Relaxed structures: R-3c Al2O3(01-12) on P42/mnm SnO2(100)

3 cells of Al2O3(01-12) on 5 of SnO2(100), with [2-1-10] along [010]; the film is strained by +4.4% and +0.1% in the plane and −1.4% along its normal. The learned potential PET-MAD placed the film on the substrate, for up to three pairs of terminations. DFT then relaxed up to 6 Å on each side of the interface, with the rest of the substrate held and the rest of the film rigid, and the same atoms of each slab alone.

The interface (60 Al, 170 O and 40 Sn atoms), relaxed in r2SCAN+rVV10:
270
Lattice="0 4.7519 0 -16.0241 0 0 0 0 50.4" pbc="T T F"
O -12.82 1.725 7.388
O -9.615 1.725 7.388
O -6.41 1.725 7.388
O -3.206 1.725 7.388
O -0.001 1.725 7.388
Sn -14.423 2.321 8.422
Sn -11.218 2.321 8.422
Sn -8.013 2.321 8.422
Sn -4.808 2.321 8.422
Sn -1.603 2.321 8.422
O -12.819 3.425 9.282
O -9.614 3.425 9.282
O -6.41 3.425 9.282
O -3.205 3.425 9.282
O 0 3.425 9.282
O -14.423 0.973 9.94
O -11.218 0.973 9.94
O -8.013 0.973 9.94
O -4.809 0.973 9.94
O -1.604 0.973 9.94
Sn -12.821 0.005 10.824
Sn -9.616 0.005 10.824
Sn -6.411 0.005 10.824
Sn -3.206 0.005 10.824
Sn -0.001 0.005 10.824
O -14.423 3.822 11.732
O -11.218 3.822 11.732
O -8.013 3.822 11.732
O -4.809 3.822 11.732
O -1.604 3.822 11.732
O -12.819 1.451 12.283
O -9.614 1.451 12.283
O -6.41 1.451 12.283
O -3.205 1.451 12.283
O 0 1.451 12.283
Sn -14.422 2.376 13.196
Sn -11.217 2.376 13.196
Sn -8.012 2.376 13.196
Sn -4.807 2.376 13.196
Sn -1.602 2.376 13.196
O -12.819 3.3 14.12
O -9.614 3.3 14.12
O -6.41 3.3 14.12
O -3.205 3.3 14.12
O 0 3.3 14.12
O -14.422 0.923 14.649
O -11.217 0.923 14.649
O -8.012 0.923 14.649
O -4.807 0.923 14.649
O -1.602 0.923 14.649
Sn -12.819 0 15.572
Sn -9.614 0 15.572
Sn -6.41 0 15.572
Sn -3.205 0 15.572
Sn 0 0 15.572
O -14.422 3.828 16.496
O -11.217 3.828 16.496
O -8.012 3.828 16.496
O -4.807 3.828 16.496
O -1.602 3.828 16.496
O -12.819 1.452 17.025
O -9.614 1.452 17.025
O -6.41 1.452 17.025
O -3.205 1.452 17.025
O 0 1.452 17.025
Sn -14.422 2.376 17.948
Sn -11.217 2.376 17.948
Sn -8.012 2.376 17.948
Sn -4.807 2.376 17.948
Sn -1.602 2.376 17.948
O -12.819 3.3 18.872
O -9.614 3.3 18.872
O -6.41 3.3 18.872
O -3.205 3.3 18.872
O 0 3.3 18.872
O -14.422 0.923 19.401
O -11.217 0.923 19.401
O -8.012 0.923 19.401
O -4.807 0.923 19.401
O -1.602 0.923 19.401
Sn -12.819 0 20.324
Sn -9.614 0 20.324
Sn -6.41 0 20.324
Sn -3.205 0 20.324
Sn 0 0 20.324
O -11.225 3.815 21.21
O -8.012 3.8 21.189
O -4.804 3.805 21.193
O -1.587 3.822 21.245
O -14.433 3.829 21.263
O -12.83 1.434 21.822
O -9.624 1.429 21.779
O -6.408 1.43 21.763
O -3.194 1.399 21.834
O 0 1.459 21.819
Sn -11.207 2.402 22.682
Sn -8.017 2.37 22.662
Sn -4.827 2.379 22.651
Sn -1.585 2.398 22.73
Sn -14.433 2.388 22.755
O -9.587 3.377 23.492
O -6.429 3.364 23.475
O -3.232 3.363 23.476
O -12.811 3.351 23.571
O -0.005 3.357 23.726
O -11.164 0.969 24.169
O -7.97 0.994 24.177
O -4.883 0.976 24.188
O -14.424 1.033 24.301
O -1.607 1.024 24.266
Sn -3.31 4.75 24.94
Sn -9.587 0.001 25.046
Sn -12.683 4.726 25.059
Sn -6.422 4.658 25.06
Sn -0.037 0.03 25.236
O -4.916 3.448 25.725
O -11.055 3.461 25.737
O -8.031 3.836 25.941
O -1.884 3.787 25.935
O -14.269 4.051 26.109
O -9.322 1.234 26.808
O -3.485 1.153 26.826
O -12.015 0.863 26.92
O -6.217 0.845 26.981
Al -5.011 2.244 27.113
O -0.697 0.736 27.229
Al -10.862 2.332 27.192
O -14.337 1.632 27.489
Al -2.45 4.557 27.548
Al -8.13 4.678 27.558
Al -13.59 0.025 27.7
Al -15.952 2.237 27.904
O -4.066 3.575 28.148
O -12.251 3.313 28.206
O -6.93 3.32 28.213
O -9.608 3.661 28.179
O -1.478 3.156 28.368
O -14.96 3.76 28.501
Al -5.673 4.601 28.8
Al -8.433 2.378 28.946
Al -11.082 4.628 28.95
Al -3.039 2.249 29.023
Al -13.601 2.349 28.996
Al -0.373 4.654 29.1
O -7.673 0.734 29.207
O -4.827 1.459 29.222
O -2.241 0.607 29.294
O -10.297 1.511 29.254
O -12.906 0.67 29.379
O -15.722 1.501 29.53
O -8.505 3.046 30.635
O -11.156 3.904 30.649
O -5.819 3.922 30.579
O -13.801 3.014 30.691
O -3.163 3.006 30.665
O -0.516 3.907 30.737
Al -5.044 2.256 30.945
Al -7.688 4.686 30.945
Al -10.376 2.25 30.977
Al -13.029 4.667 31.049
Al -2.373 4.652 31.048
Al -15.726 2.274 31.105
O -9.196 0.833 31.684
O -3.874 0.818 31.695
O -11.866 1.351 31.723
O -6.54 1.355 31.656
O -1.223 1.355 31.739
O -14.542 0.814 31.755
Al -13.385 2.274 32.397
Al -8.043 2.274 32.397
Al -2.702 2.274 32.397
Al -10.715 4.654 32.396
Al -5.373 4.654 32.396
Al -0.032 4.654 32.396
O -15.267 3.007 32.759
O -9.925 3.007 32.759
O -4.584 3.007 32.759
O -12.595 3.921 32.758
O -7.254 3.921 32.758
O -1.913 3.921 32.758
O -10.803 0.632 34.09
O -5.462 0.632 34.09
O -0.121 0.632 34.09
O -13.469 1.544 34.089
O -8.128 1.544 34.089
O -2.787 1.544 34.089
Al -15.352 2.278 34.452
Al -10.011 2.278 34.452
Al -4.669 2.278 34.452
Al -12.678 4.649 34.452
Al -7.337 4.649 34.452
Al -1.996 4.649 34.452
O -11.513 3.192 35.137
O -6.171 3.192 35.137
O -0.83 3.192 35.137
O -14.186 3.734 35.135
O -8.844 3.734 35.135
O -3.503 3.734 35.135
Al -13.018 2.278 35.821
Al -7.676 2.278 35.821
Al -2.335 2.278 35.821
Al -15.687 4.65 35.821
Al -10.346 4.65 35.821
Al -5.005 4.65 35.821
O -12.228 0.631 36.184
O -6.886 0.631 36.184
O -1.545 0.631 36.184
O -14.898 1.545 36.183
O -9.557 1.545 36.183
O -4.215 1.545 36.183
O -13.106 3.008 37.514
O -7.765 3.008 37.514
O -2.423 3.008 37.514
O -15.772 3.92 37.514
O -10.431 3.92 37.514
O -5.09 3.92 37.514
Al -14.981 2.273 37.877
Al -9.64 2.273 37.877
Al -4.298 2.273 37.877
Al -12.313 4.654 37.877
Al -6.972 4.654 37.877
Al -1.63 4.654 37.877
O -13.816 0.817 38.561
O -8.474 0.817 38.561
O -3.133 0.817 38.561
O -11.147 1.358 38.56
O -5.806 1.358 38.56
O -0.464 1.358 38.56
Al -12.651 2.269 39.241
Al -7.309 2.269 39.241
Al -1.968 2.269 39.241
Al -15.322 4.658 39.241
Al -9.98 4.658 39.241
Al -4.639 4.658 39.241
O -14.534 3.018 39.637
O -9.193 3.018 39.637
O -3.852 3.018 39.637
O -11.863 3.908 39.636
O -6.522 3.908 39.636
O -1.18 3.908 39.636
O -15.384 0.65 40.89
O -10.043 0.65 40.89
O -4.701 0.65 40.89
O -12.712 1.524 40.89
O -7.371 1.524 40.89
O -2.029 1.524 40.89
Al -14.638 2.305 41.354
Al -9.296 2.305 41.354
Al -3.955 2.305 41.354
Al -11.967 4.622 41.354
Al -6.625 4.622 41.354
Al -1.284 4.622 41.354
O -10.782 3.216 42.114
O -5.441 3.216 42.114
O -0.1 3.216 42.114
O -13.453 3.709 42.113
O -8.112 3.709 42.113
O -2.77 3.709 42.113
Al -15.032 0.042 42.596
Al -9.69 0.042 42.596
Al -4.349 0.042 42.596
Al -12.36 2.132 42.596
Al -7.019 2.132 42.596
Al -1.677 2.132 42.596
O -11.398 0.687 42.999
O -6.056 0.687 42.999
O -0.715 0.687 42.999
O -14.069 1.488 42.999
O -8.727 1.488 42.999
O -3.386 1.488 42.999

The strained slab of R-3c Al2O3(01-12) alone (60 Al and 90 O atoms), relaxed in r2SCAN+rVV10:
150
Lattice="0 4.7519 0 -16.0241 0 0 0 0 28.8" pbc="T T F"
O -11.632 0.689 6.545
O -6.29 0.69 6.545
O -0.949 0.69 6.545
O -14.303 1.488 6.544
O -8.961 1.488 6.545
O -3.62 1.489 6.545
Al -13.341 0.043 6.945
Al -7.999 0.043 6.945
Al -2.658 0.043 6.945
Al -16.011 2.135 6.945
Al -10.67 2.135 6.945
Al -5.329 2.135 6.945
O -12.248 3.219 7.433
O -6.907 3.219 7.433
O -1.565 3.219 7.432
O -14.919 3.712 7.432
O -9.577 3.712 7.432
O -4.236 3.712 7.432
Al -13.737 2.305 8.185
Al -8.396 2.305 8.186
Al -3.054 2.305 8.185
Al -11.066 4.625 8.186
Al -5.725 4.625 8.186
Al -0.384 4.625 8.186
O -12.993 0.65 8.651
O -7.652 0.65 8.651
O -2.311 0.65 8.651
O -15.664 1.528 8.651
O -10.322 1.528 8.651
O -4.981 1.528 8.651
O -13.839 3.019 9.898
O -8.498 3.019 9.899
O -3.156 3.019 9.899
O -11.168 3.912 9.899
O -5.827 3.912 9.898
O -0.486 3.912 9.899
Al -15.724 2.271 10.302
Al -10.383 2.27 10.302
Al -5.042 2.271 10.302
Al -13.054 4.66 10.302
Al -7.713 4.66 10.302
Al -2.372 4.66 10.302
O -14.556 0.822 10.99
O -9.214 0.822 10.991
O -3.873 0.822 10.99
O -11.885 1.357 10.99
O -6.543 1.357 10.99
O -1.202 1.357 10.99
Al -13.388 2.275 11.654
Al -8.047 2.275 11.654
Al -2.706 2.275 11.654
Al -10.719 4.656 11.653
Al -5.377 4.656 11.653
Al -0.036 4.656 11.653
O -15.27 3.009 12.017
O -9.929 3.009 12.017
O -4.588 3.009 12.017
O -12.599 3.923 12.016
O -7.258 3.923 12.016
O -1.917 3.923 12.016
O -10.807 0.633 13.347
O -5.466 0.633 13.347
O -0.124 0.633 13.347
O -13.473 1.546 13.347
O -8.132 1.546 13.347
O -2.791 1.546 13.347
Al -15.356 2.28 13.709
Al -10.014 2.28 13.709
Al -4.673 2.28 13.709
Al -12.682 4.651 13.709
Al -7.341 4.651 13.709
Al -2 4.651 13.709
O -11.517 3.194 14.394
O -6.175 3.194 14.394
O -0.834 3.194 14.394
O -14.19 3.736 14.392
O -8.848 3.736 14.392
O -3.507 3.736 14.392
Al -13.021 2.28 15.078
Al -7.68 2.28 15.078
Al -2.339 2.28 15.078
Al -15.691 4.651 15.079
Al -10.35 4.651 15.079
Al -5.008 4.651 15.079
O -12.232 0.633 15.441
O -6.89 0.633 15.441
O -1.549 0.633 15.441
O -14.902 1.547 15.44
O -9.561 1.547 15.44
O -4.219 1.547 15.44
O -13.11 3.01 16.772
O -7.769 3.01 16.772
O -2.427 3.01 16.772
O -15.776 3.922 16.771
O -10.435 3.922 16.771
O -5.093 3.922 16.771
Al -14.985 2.275 17.134
Al -9.644 2.275 17.134
Al -4.302 2.275 17.134
Al -12.317 4.656 17.134
Al -6.976 4.656 17.134
Al -1.634 4.656 17.134
O -13.819 0.818 17.819
O -8.478 0.818 17.819
O -3.137 0.818 17.819
O -11.151 1.36 17.817
O -5.809 1.36 17.817
O -0.468 1.36 17.817
Al -12.655 2.271 18.499
Al -7.313 2.271 18.499
Al -1.972 2.271 18.499
Al -15.325 4.66 18.499
Al -9.984 4.66 18.499
Al -4.643 4.66 18.499
O -14.538 3.02 18.895
O -9.197 3.02 18.895
O -3.855 3.02 18.895
O -11.867 3.91 18.893
O -6.526 3.91 18.893
O -1.184 3.91 18.893
O -15.388 0.652 20.148
O -10.047 0.652 20.148
O -4.705 0.652 20.148
O -12.716 1.526 20.148
O -7.375 1.526 20.148
O -2.033 1.526 20.148
Al -14.641 2.306 20.612
Al -9.3 2.306 20.612
Al -3.959 2.306 20.612
Al -11.971 4.624 20.611
Al -6.629 4.624 20.611
Al -1.288 4.624 20.611
O -10.786 3.218 21.371
O -5.445 3.218 21.371
O -0.103 3.218 21.371
O -13.457 3.711 21.37
O -8.115 3.711 21.37
O -2.774 3.711 21.37
Al -15.036 0.044 21.854
Al -9.694 0.044 21.854
Al -4.353 0.044 21.854
Al -12.364 2.134 21.854
Al -7.022 2.134 21.854
Al -1.681 2.134 21.854
O -11.402 0.688 22.257
O -6.06 0.688 22.257
O -0.719 0.688 22.257
O -14.073 1.489 22.256
O -8.731 1.489 22.256
O -3.39 1.489 22.256
